Relaxed structures from a DFT study of an O vacancy near the interface of monoclinic HfO2(001) on amorphous SiO2

They can include metastable forms and reference structures, such as a clean host or a free molecule. Learned potentials proposed many of the starting structures, and made any amorphous part.

A periodic cell (Hf50O177Si39, charge -2), relaxed in HSE06:
266
Lattice="11.4649 0 0 0.1224 11.5557 0 0 0 26.6217" pbc="T T T"
O 10.525 1.815 0.105
O 0.536 4.077 0.056
O 2.884 8.638 0.097
O 7.955 8.829 0.114
O 3.479 11.321 0.089
O 1.175 6.734 0.194
O 6.179 4.162 0.3
O 2.786 2.299 0.491
O 9.653 5.297 0.514
O 0.597 9.312 0.512
O 7.466 0.257 0.614
Hf 5.696 11.406 0.744
O 5.443 7.047 0.777
Hf 3.541 6.787 0.996
Hf 10.012 9.017 0.991
Hf 0.801 2.229 1.236
Hf 7.775 4.488 1.252
Hf 9.128 0.793 1.416
Hf 4.754 3.195 1.405
Hf 0.144 5.588 1.597
Hf 2.441 10.097 1.574
Hf 6.833 7.989 1.705
O 1.227 0.319 1.77
O 8.342 2.69 1.797
O 3.64 4.893 1.752
O 5.916 9.748 1.94
O 10.644 7.352 1.995
O 5.493 1.438 2.344
O 7.76 6.169 2.443
O 10.142 10.692 2.377
O 0.924 3.774 2.541
O 3.316 8.361 2.576
O 10.839 1.742 2.734
O 8.64 8.666 2.727
O 6.319 4.006 2.816
O 1.718 6.27 2.795
O 3.903 10.956 2.768
O 3.561 2.845 3.216
O 10.348 5.121 3.219
O 8.157 0.563 3.28
O 1.265 9.738 3.255
O 5.917 7.574 3.511
Hf 0.236 0.003 3.656
Hf 7.164 2.297 3.71
Hf 2.64 4.604 3.705
Hf 9.507 6.974 3.729
Hf 4.883 9.343 3.822
Hf 4.003 1.037 4.054
Hf 1.792 7.935 4.144
Hf 8.687 10.307 4.121
Hf 10.873 3.354 4.168
Hf 6.336 5.679 4.192
O 1.951 0.785 4.403
O 8.873 3.05 4.502
O 4.337 5.372 4.471
O 6.707 9.99 4.515
O 11.242 7.556 4.561
O 5.862 1.387 5.009
O 10.574 10.572 5.014
O 1.321 3.636 5.096
O 8.242 5.944 5.078
O 3.657 8.201 5.152
O 11.169 1.482 5.328
O 4.382 10.77 5.328
O 6.631 3.798 5.384
O 2.083 6.062 5.399
O 8.98 8.423 5.386
O 3.596 2.052 5.899
O 10.511 4.402 5.94
O 1.398 8.965 5.904
O 8.31 11.29 5.931
O 5.976 6.55 6.046
Hf 1.613 1.709 6.294
Hf 8.488 4.111 6.346
Hf 3.948 6.346 6.381
Hf 10.896 8.618 6.359
Hf 6.337 10.785 6.419
Hf 9.908 0.445 6.701
Hf 5.334 2.725 6.705
Hf 3.208 9.633 6.74
Hf 0.796 5.056 6.786
Hf 7.648 7.493 6.809
O 2.145 11.428 7.034
O 8.979 2.278 7.128
O 4.37 4.516 7.132
O 11.353 6.845 7.231
O 10.875 10.302 7.582
O 6.21 1.048 7.663
O 1.659 3.336 7.71
O 8.547 5.701 7.749
O 3.949 7.899 7.817
O 0.112 1.287 7.94
O 7.019 3.65 7.978
O 2.439 5.88 8.035
O 4.714 10.549 7.952
O 9.419 8.162 8.062
O 8.854 0.146 8.526
O 4.29 2.427 8.534
O 1.986 9.279 8.479
O 11.147 4.685 8.595
O 6.656 7.083 8.626
Hf 5.72 8.87 8.837
Hf 1.077 11.07 8.848
Hf 7.896 1.899 8.885
Hf 3.334 4.191 8.959
Hf 10.243 6.5 9.065
Hf 4.737 0.582 9.289
Hf 9.205 9.851 9.285
Hf 0.158 2.88 9.357
Hf 7.108 5.242 9.382
Hf 2.498 7.554 9.436
O 2.703 0.241 9.669
O 5.105 4.934 9.839
O 9.635 2.438 9.879
O 0.53 7.092 9.92
O 7.397 9.315 9.98
O 11.153 10.117 10.133
O 6.607 0.858 10.262
O 2.012 3.172 10.298
O 8.954 5.329 10.335
O 4.396 7.746 10.426
O 0.46 0.975 10.525
O 7.316 3.316 10.514
O 5.152 10.27 10.516
O 2.833 5.582 10.622
O 9.691 7.809 10.806
O 4.316 1.635 11.067
O 2.076 8.88 11.075
O 8.916 10.976 11.123
O 11.254 3.881 11.245
Hf 2.316 1.204 11.494
O 6.728 6.192 11.519
Hf 9.208 3.644 11.553
Hf 4.716 5.975 11.582
Hf 0.09 8.251 11.684
Hf 7.06 10.411 11.677
Hf 6.129 2.207 11.774
Hf 10.718 11.525 11.759
Hf 3.824 9.486 11.852
Hf 1.554 4.597 12.005
Hf 8.413 7.066 12.433
O 3.02 11.163 12.37
O 5.014 3.867 12.475
O 1.457 6.887 12.537
O 7.634 8.825 12.619
O 11.018 9.858 12.679
O 9.626 1.639 12.789
O 2.535 2.901 12.835
O 7.177 0.685 12.902
O 7.624 3.087 13.024
O 3.974 7.777 13.02
O 0.646 0.643 13.13
O 9.373 4.978 13.051
O 5.431 10.496 13.112
O 3.299 5.425 13.243
O 10.496 7.114 13.269
Si 3.995 3.121 13.511
O 4.77 1.615 13.604
Si 8.242 1.714 13.626
Si 2.703 6.903 13.56
O 0.489 4.803 13.652
Si 10.597 5.594 13.936
Si 5.002 0.067 14.224
O 1.564 9.798 14.256
O 8.068 6.845 14.431
Si 0.761 11.247 14.418
O 3.895 3.548 15.029
O 10.73 10.973 15.043
O 2.267 7.383 15.054
O 3.88 11.107 15.076
O 8.175 1.696 15.258
O 6.099 0.253 15.394
O 10.399 5.328 15.539
Si 1.591 8.779 15.52
O 8.941 9.056 15.631
O 1.427 0.368 15.7
Si 8.219 7.6 15.814
O 11.522 8.629 15.988
Si 10.334 9.743 16.02
Si 6.87 1.392 16.211
Si 2.835 11.123 16.277
O 5.978 2.743 16.442
Si 4.585 3.585 16.466
O 6.764 7.807 16.472
O 2.444 9.581 16.655
O 4.757 5.154 16.799
O 9.023 6.827 17.026
Si 10.252 5.79 17.07
O 3.499 2.958 17.476
O 10.24 10.323 17.514
O 3.319 0.311 17.569
O 0.151 6.509 17.565
O 7.2 0.784 17.678
O 4.556 7.711 17.681
Si 6.067 8.317 17.808
Si 4.191 6.148 17.943
O 6.31 9.903 17.872
O 10.027 4.628 18.227
O 2.617 5.983 18.156
Si 3.038 1.697 18.351
O 1.471 1.759 18.709
Si 7.026 11.096 18.695
Si 1.187 6.352 18.779
Si 10.056 10.595 19.073
O 6.621 7.726 19.227
O 4.968 5.67 19.275
O 10.729 0.389 19.449
O 8.458 10.705 19.366
O 1.294 7.717 19.616
O 3.955 1.734 19.665
Si 10.703 4.371 19.705
O 0.644 5.175 19.745
Si 0.372 1.476 19.864
O 10.736 9.405 19.943
O 5.946 11.412 19.852
O 11.003 2.833 20.053
Si 6.121 6.451 20.079
O 7.365 5.473 20.328
O 1.818 10.118 20.445
Si 0.717 8.919 20.499
Si 4.808 0.806 20.662
O 9.775 4.88 20.929
O 1.184 0.99 21.199
O 5.813 1.748 21.487
O 5.444 6.84 21.505
O 3.801 11.55 21.53
Si 8.311 5.032 21.559
Si 2.2 11.228 21.577
O 5.213 4.217 21.997
O 0.562 8.471 22.049
O 7.733 3.609 22.141
Si 6.232 3.016 22.375
Si 5.025 5.716 22.594
O 8.284 6.213 22.684
O 1.728 10.595 23.008
O 3.538 5.849 23.135
Si 0.751 9.327 23.411
O 6.059 2.466 23.89
O 6.011 5.843 23.862
O 10.774 9.815 23.917
Si 7.399 6.624 24.002
O 10.143 0.691 24.328
O 7.11 8.18 24.264
O 11.254 2.966 24.422
O 1.714 4.665 24.366
O 8.283 10.403 24.493
O 3.547 1.424 24.586
Si 3.217 5.174 24.588
O 1.343 8.418 24.599
O 10.717 5.483 24.75
Si 9.811 10.756 24.798
Si 4.816 2.426 24.91
O 4.154 3.887 24.902
Si 0.338 4.344 25.076
Si 11.117 1.589 25.212
O 8.168 6.032 25.292
Si 7.278 9.42 25.323
O 1.152 1.037 25.642
O 3.451 6.203 25.742
O 5.951 10.197 25.746
Si 9.707 6.215 25.776
Si 2.78 1.083 25.981
O 10.158 7.723 25.992
Si 1.385 8.219 26.204
O 5.225 1.837 26.372
O 9.988 10.746 26.403

A periodic cell (Hf100O355Si78, charge +2), relaxed in HSE06:
533
Lattice="11.5873 11.5557 0 -11.3424 11.5557 0 0 0 26.6217" pbc="T T T"
O 0.652 15.637 0.045
O -0.985 1.834 0.12
O 0.527 4.082 0.058
O 2.879 8.647 0.088
O -3.52 8.847 0.105
O 7.961 8.839 0.125
O -8.021 11.335 0.103
O 3.448 11.326 0.087
O -0.847 13.389 0.101
O 3 20.213 0.085
O 1.189 6.74 0.223
O 1.314 18.299 0.219
O -5.194 15.721 0.321
O 6.282 15.715 0.305
O -1.824 5.296 0.532
O 0.592 9.309 0.507
O -8.562 13.862 0.527
O 2.906 13.856 0.511
O -1.704 16.853 0.528
O 0.711 20.867 0.514
O -3.888 11.823 0.609
O 7.567 11.837 0.64
O -5.989 7.032 0.73
O 5.467 7.079 0.71
Hf -5.775 11.409 0.653
Hf 5.679 11.417 0.71
Hf 3.569 6.795 0.922
Hf 3.69 18.358 0.914
Hf -1.464 9.016 0.966
Hf -1.337 20.574 0.972
Hf 0.777 2.238 1.224
Hf -3.707 4.503 1.242
Hf 0.907 13.789 1.207
Hf -3.582 16.042 1.244
Hf -2.218 12.342 1.392
Hf 9.242 12.336 1.417
Hf -6.626 14.754 1.389
Hf 4.835 14.77 1.368
Hf 2.398 10.103 1.537
Hf 0.134 5.591 1.585
Hf -9.065 10.107 1.552
Hf 0.259 17.137 1.568
Hf -4.641 8.01 1.669
Hf 6.836 7.994 1.679
O 3.637 4.932 1.783
O -10.162 11.875 1.792
O 1.318 11.872 1.778
O -3.036 14.24 1.811
O 8.421 14.244 1.839
O 3.737 16.49 1.758
O -5.62 9.745 1.887
O -0.83 7.359 2.013
O 5.954 9.772 1.986
O -0.713 18.904 2.007
O -1.331 10.695 2.401
O 10.11 10.694 2.419
O -5.874 13.017 2.368
O 5.582 13.036 2.365
O -3.719 6.18 2.458
O 1.031 15.333 2.535
O -3.596 17.727 2.471
O 0.914 3.78 2.55
O -8.191 8.363 2.566
O 3.292 8.367 2.571
O -0.656 1.752 2.748
O -2.847 8.672 2.719
O 3.885 10.967 2.737
O -0.519 13.301 2.734
O 1.667 6.271 2.848
O 8.623 8.661 2.754
O -7.624 10.969 2.796
O -5.029 15.584 2.835
O 6.421 15.6 2.82
O 1.769 17.829 2.843
O -1.139 5.119 3.234
O -7.798 14.42 3.231
O 3.643 14.428 3.201
O -1.018 16.659 3.224
O 1.26 9.742 3.276
O -3.208 12.103 3.27
O 8.216 12.081 3.328
O 1.357 21.3 3.275
O -5.593 7.585 3.477
O 5.847 7.55 3.454
Hf 0.327 11.552 3.643
Hf 2.63 4.628 3.702
Hf -1.968 6.971 3.706
Hf 4.833 9.339 3.739
Hf -6.633 9.36 3.741
Hf -11.137 11.561 3.656
Hf -4.206 13.832 3.67
Hf 7.285 13.884 3.656
Hf 2.738 16.194 3.688
Hf -1.824 18.507 3.69
Hf -7.376 12.616 4.032
Hf 4.051 12.63 3.981
Hf 1.772 7.933 4.13
Hf -2.801 10.3 4.095
Hf 8.649 10.272 4.126
Hf -0.469 14.897 4.145
Hf 1.891 19.497 4.123
Hf -0.601 3.362 4.157
Hf -5.159 5.71 4.167
Hf -5.022 17.246 4.166
O -9.413 12.356 4.414
O 2.055 12.355 4.4
O -2.608 3.047 4.507
O 4.347 5.379 4.52
O -4.811 10.024 4.462
O -2.476 14.553 4.506
O 4.438 16.944 4.495
O -0.228 7.559 4.574
O -0.124 19.132 4.568
O 6.646 9.86 4.673
O -0.916 10.543 5.046
O -5.481 12.874 5.038
O 5.978 12.871 5.011
O 1.305 3.649 5.108
O -3.258 5.931 5.114
O 10.502 10.552 5.057
O 1.436 15.193 5.099
O -3.098 17.43 5.121
O -7.827 8.26 5.161
O 3.661 8.254 5.171
O -0.319 1.461 5.343
O 4.337 10.768 5.3
O -0.175 13.011 5.34
O 2.095 6.082 5.434
O -2.505 8.378 5.373
O -7.085 10.728 5.353
O -4.729 15.333 5.396
O 6.721 15.327 5.376
O 2.181 17.644 5.423
O -2.406 19.9 5.408
O 1.385 8.974 5.93
O -3.178 11.296 5.922
O -7.748 13.614 5.905
O 3.736 13.621 5.881
O 1.483 20.537 5.921
O -0.967 4.384 5.966
O -5.514 6.606 6.046
O 6.006 6.723 6.037
O 8.242 11.228 6.003
O -0.837 15.917 5.956
Hf 6.219 11.207 6.17
Hf 1.593 1.742 6.283
Hf -2.986 4.071 6.34
Hf -0.609 8.613 6.342
Hf -5.179 10.961 6.294
Hf 1.731 13.295 6.283
Hf -2.838 15.518 6.33
Hf -0.476 20.18 6.343
Hf 3.951 6.355 6.386
Hf 4.041 17.943 6.373
Hf 3.12 9.638 6.733
Hf -8.356 9.668 6.749
Hf -1.421 11.944 6.709
Hf 10.025 11.981 6.729
Hf -6.021 14.302 6.721
Hf 5.413 14.392 6.737
Hf 0.777 5.067 6.793
Hf -3.767 7.354 6.79
Hf 0.897 16.619 6.787
Hf -3.498 18.707 6.756
O -9.335 11.451 7.044
O -4.746 9.129 7.109
O 2.229 11.453 7.062
O -2.35 13.752 7.146
O 9.063 13.785 7.114
O 4.415 4.556 7.164
O -0.133 6.861 7.247
O 4.484 16.129 7.171
O -0.056 18.41 7.238
O -0.546 10.268 7.642
O 1.659 3.357 7.717
O -5.13 12.602 7.662
O 6.299 12.677 7.657
O 1.773 14.913 7.708
O -0.483 21.823 7.655
O -2.885 5.667 7.767
O 4.046 7.948 7.792
O -7.467 7.969 7.771
O 5.117 10.34 7.803
O -2.74 17.142 7.753
O 0.091 1.29 7.945
O -6.68 10.521 7.935
O 0.259 12.825 7.941
O -2.103 8.195 8.029
O -4.303 15.159 8.002
O 7.143 15.208 7.992
O 2.556 17.484 8.047
O -2.043 19.734 8.016
O 2.464 5.917 8.051
O 2.066 9.295 8.514
O -2.502 11.614 8.516
O 8.968 11.66 8.541
O -7.059 13.99 8.537
O 4.378 13.996 8.544
O 2.126 20.861 8.509
O -0.301 4.711 8.621
O 6.71 7.089 8.589
O -0.177 16.263 8.627
O -4.799 7.037 8.678
Hf -5.793 8.812 8.946
Hf -10.376 11.118 8.881
Hf 1.105 11.102 8.876
Hf -3.426 13.402 8.913
Hf 8.041 13.446 8.903
Hf 3.326 4.202 8.982
Hf 3.429 15.784 8.996
Hf -1.244 6.506 9.067
Hf 5.585 8.71 9.087
Hf -1.086 18.064 9.091
Hf -6.641 12.152 9.292
Hf 4.838 12.163 9.279
Hf 0.164 2.896 9.379
Hf -4.372 5.218 9.447
Hf -2.081 9.817 9.373
Hf 9.378 9.828 9.353
Hf 0.283 14.442 9.374
Hf 2.457 7.532 9.485
Hf -4.251 16.741 9.451
Hf 2.621 19.121 9.461
O 7.349 9.57 9.588
O -4.068 9.53 9.737
O -8.638 11.817 9.664
O 2.869 11.772 9.658
O -1.828 2.456 9.857
O 0.527 7.092 9.937
O -1.701 13.979 9.872
O 5.212 16.447 9.872
O -6.243 16.458 9.868
O 0.654 18.658 9.93
O -0.194 10.132 10.199
O 6.707 12.389 10.24
O -0.086 21.692 10.202
O 2.023 3.181 10.31
O -4.751 12.398 10.259
O 2.142 14.73 10.306
O -2.504 5.372 10.393
O -7.036 7.739 10.393
O 4.418 7.717 10.44
O -2.384 16.933 10.38
O 0.46 0.993 10.544
O -6.323 10.23 10.517
O 5.096 10.216 10.517
O 0.614 12.534 10.533
O 7.457 14.841 10.529
O -4.006 14.854 10.533
O 2.951 17.159 10.645
O 2.848 5.592 10.658
O -1.765 7.908 10.73
O -1.648 19.478 10.713
O 4.454 13.164 11.034
O 2.111 8.82 11.13
O -2.488 10.947 11.138
O 8.957 10.912 11.125
O -7.024 13.182 11.066
O 2.237 20.386 11.115
O -0.092 15.416 11.249
O -0.213 3.863 11.257
O -4.752 6.112 11.522
Hf -9.027 12.761 11.531
Hf 2.452 12.765 11.521
O -4.63 17.657 11.49
Hf -2.247 3.625 11.59
Hf -4.397 10.451 11.613
Hf 7.042 10.475 11.568
Hf -2.123 15.166 11.595
Hf 4.829 17.478 11.642
Hf 4.706 5.875 11.679
Hf 0.105 8.233 11.737
Hf 0.244 19.806 11.722
Hf -0.7 11.527 11.829
Hf 10.749 11.525 11.83
Hf -5.213 13.741 11.806
Hf 6.255 13.761 11.798
Hf -7.602 9.462 11.91
Hf 3.836 9.464 11.956
Hf 1.671 16.145 12.045
Hf 1.546 4.58 12.054
O 7.447 8.727 12.249
O -8.436 11.137 12.338
Hf -3.061 7.023 12.41
O -3.94 8.753 12.381
O 3.03 11.15 12.357
Hf -2.936 18.586 12.372
O -6.336 15.405 12.507
O 5.127 15.406 12.491
O 1.461 6.848 12.584
O 1.583 18.419 12.583
O -0.458 9.829 12.706
O -0.349 21.384 12.707
O -1.705 13.208 12.79
O 9.751 13.196 12.78
O 2.667 14.437 12.838
O 2.541 2.878 12.852
O -4.13 12.221 12.879
O 7.329 12.221 12.857
O -7.458 7.689 12.995
O 4.001 7.677 13.016
O -3.726 14.618 13.04
O 7.735 14.618 13.039
O -2.124 4.939 13.087
O -6.003 10.502 13.088
O 5.466 10.51 13.079
O -10.652 12.195 13.134
O 0.819 12.196 13.14
O -2.014 16.511 13.071
O -0.983 7.058 13.186
O -0.866 18.621 13.158
O 3.276 5.365 13.3
O 3.401 16.932 13.282
Si 2.707 6.86 13.614
O -6.557 13.144 13.594
O 4.899 13.149 13.578
Si 8.37 13.25 13.643
Si -7.35 14.642 13.561
Si 4.116 14.659 13.55
O 0.569 16.323 13.645
Si 2.837 18.429 13.601
O 0.455 4.759 13.661
Si -3.089 13.253 13.652
Si -0.775 17.136 13.934
Si -0.891 5.568 13.953
Si -6.303 11.598 14.245
Si 5.159 11.609 14.234
O 1.604 9.809 14.261
O -3.278 18.533 14.337
O 1.72 21.375 14.259
O -3.391 6.923 14.375
Si -10.634 11.283 14.463
Si 0.832 11.275 14.463
O 2.292 7.398 15.079
O -7.536 11.038 15.076
O -0.674 11.017 15.051
O 3.93 11.04 15.066
O 10.791 11.028 15.053
O -7.458 15.039 15.073
O 4.008 15.049 15.064
O 2.425 18.966 15.068
O -3.139 13.232 15.271
O 8.323 13.23 15.261
O -5.198 11.809 15.386
O 6.262 11.819 15.375
O -1.073 5.365 15.546
Si 1.612 8.798 15.546
O -2.494 9.103 15.55
O 8.962 9.128 15.547
O -0.955 16.933 15.527
Si 1.73 20.358 15.537
O -9.816 11.971 15.697
O 1.647 11.959 15.701
Si -3.233 7.662 15.785
Si -3.116 19.238 15.766
O 0.183 20.206 15.948
O 0.069 8.654 15.968
Si -1.114 9.777 16.013
Si -0.99 21.34 16.009
Si -4.448 12.943 16.243
Si 7.014 12.95 16.235
Si -8.563 11.129 16.304
Si 2.909 11.127 16.301
O -4.691 7.862 16.422
O 6.77 7.865 16.41
O -5.336 14.299 16.433
O 6.128 14.306 16.426
Si -6.733 15.136 16.503
Si 4.73 15.143 16.496
O -9.022 9.607 16.678
O 2.461 9.602 16.677
O 4.77 5.16 16.764
O 4.887 16.722 16.763
O -2.427 6.891 16.987
O -2.305 18.459 16.96
Si -1.209 5.839 17.086
Si -1.089 17.404 17.07
O -1.244 10.336 17.502
O 10.236 10.332 17.503
O -7.796 14.529 17.54
O 3.666 14.531 17.529
O 0.163 6.548 17.562
O 4.578 7.708 17.649
O -7.929 11.888 17.562
O 3.543 11.89 17.555
O 0.285 18.107 17.551
O -6.886 7.713 17.657
O -4.139 12.335 17.703
O 7.322 12.337 17.693
Si -5.378 8.319 17.793
Si 6.085 8.318 17.785
Si 4.205 6.149 17.924
O -5.141 9.904 17.88
O 6.32 9.904 17.871
Si 4.326 17.709 17.927
O 2.628 5.995 18.123
O 2.749 17.557 18.128
O -1.448 4.678 18.229
O -1.335 16.246 18.216
Si -8.264 13.248 18.385
Si 3.205 13.25 18.379
O 1.504 1.708 18.699
Si -4.431 11.085 18.725
Si 7.031 11.086 18.715
O 1.631 13.262 18.697
Si 1.207 6.364 18.773
Si 1.323 17.923 18.769
Si -1.401 10.592 19.075
Si 10.064 10.594 19.073
O 4.987 5.658 19.246
O -4.803 7.693 19.185
O 6.659 7.693 19.179
O 5.113 17.212 19.245
O -2.995 10.699 19.381
O 8.468 10.699 19.368
O -0.597 11.934 19.446
O 10.865 11.937 19.447
O 1.33 7.718 19.623
O 1.439 19.274 19.626
Si -0.746 4.379 19.694
O 0.66 5.181 19.724
O -7.372 13.273 19.71
O 4.101 13.28 19.702
Si -0.634 15.937 19.681
O 0.773 16.738 19.714
Si 0.511 13.027 19.849
Si 0.389 1.469 19.854
O -0.713 9.387 19.913
O -5.515 11.387 19.879
O 5.95 11.388 19.871
O -0.597 20.947 19.92
O -0.438 2.835 20
Si -5.315 6.429 20.05
Si 6.145 6.434 20.049
O -0.321 14.392 19.981
O -4.077 5.45 20.325
O -3.96 17.011 20.326
Si 0.728 8.918 20.491
O -9.646 10.119 20.464
O 1.82 10.124 20.456
Si 0.843 20.474 20.497
Si -6.524 12.334 20.7
Si 4.944 12.336 20.693
O -1.663 4.863 20.938
O -1.549 16.416 20.93
O -10.154 12.553 21.204
O 1.309 12.557 21.201
O -5.998 6.82 21.476
O 5.46 6.826 21.475
O -5.51 13.268 21.526
O 5.959 13.26 21.529
Si -3.132 5.006 21.555
Si -9.268 11.233 21.591
Si 2.198 11.236 21.584
O -7.663 11.537 21.57
O 3.802 11.54 21.56
Si -3.014 16.568 21.555
O 0.548 8.477 22.045
O 5.359 15.747 21.986
O -6.113 15.753 21.993
O 7.88 15.141 22.146
O 0.655 20.037 22.052
O -3.592 15.15 22.152
Si -5.092 14.556 22.375
Si 6.38 14.551 22.373
Si 5.033 5.704 22.558
Si 5.161 17.251 22.556
O -3.168 6.178 22.698
O -3.049 17.744 22.696
O -9.763 10.608 23.028
O 1.713 10.605 23.021
O 3.538 5.82 23.099
O 3.666 17.364 23.093
Si 0.75 9.326 23.402
Si 0.857 20.888 23.408
O -5.47 5.839 23.854
O -5.283 14.032 23.908
O 6.189 14.038 23.909
O -5.351 17.407 23.853
Si -4.072 6.598 23.988
O -0.683 9.8 23.962
Si -3.952 18.164 23.99
O -0.576 21.363 23.97
O -4.339 8.162 24.254
O 7.123 8.17 24.272
O -1.203 12.247 24.329
O 10.249 12.252 24.346
O -0.243 2.982 24.429
O 1.705 4.663 24.363
O -0.111 14.537 24.412
O 1.832 16.224 24.359
Si 3.214 5.165 24.548
O -3.18 10.41 24.493
O 8.267 10.421 24.523
Si 3.342 16.721 24.548
O 1.338 8.399 24.592
O -7.819 12.989 24.597
O 3.659 12.987 24.584
O 1.448 19.962 24.596
O -0.752 5.498 24.765
Si -1.653 10.759 24.797
Si 9.799 10.764 24.812
O -0.631 17.054 24.76
Si -6.538 13.986 24.897
Si 4.935 13.985 24.898
O -7.205 15.443 24.939
O 4.26 15.44 24.954
Si 0.329 4.352 25.067
Si 0.454 15.909 25.055
Si -0.384 1.613 25.221
Si -0.248 13.165 25.2
O -3.322 6.023 25.314
Si -4.184 9.409 25.284
Si 7.275 9.408 25.316
O -3.198 17.582 25.31
O 3.442 6.207 25.704
O -5.516 10.193 25.709
O -10.221 12.65 25.703
O 1.254 12.642 25.681
O 3.569 17.778 25.691
Si -1.782 6.206 25.777
O 5.945 10.172 25.78
Si -1.659 17.764 25.775
O -1.319 7.709 26.02
Si -8.581 12.662 25.989
Si 2.893 12.654 25.972
O -1.192 19.266 26.023
Si 1.381 8.214 26.187
Si 1.502 19.776 26.189
O -1.494 10.762 26.419
O 9.965 10.767 26.435
O -6.138 13.389 26.373
O 5.331 13.382 26.374
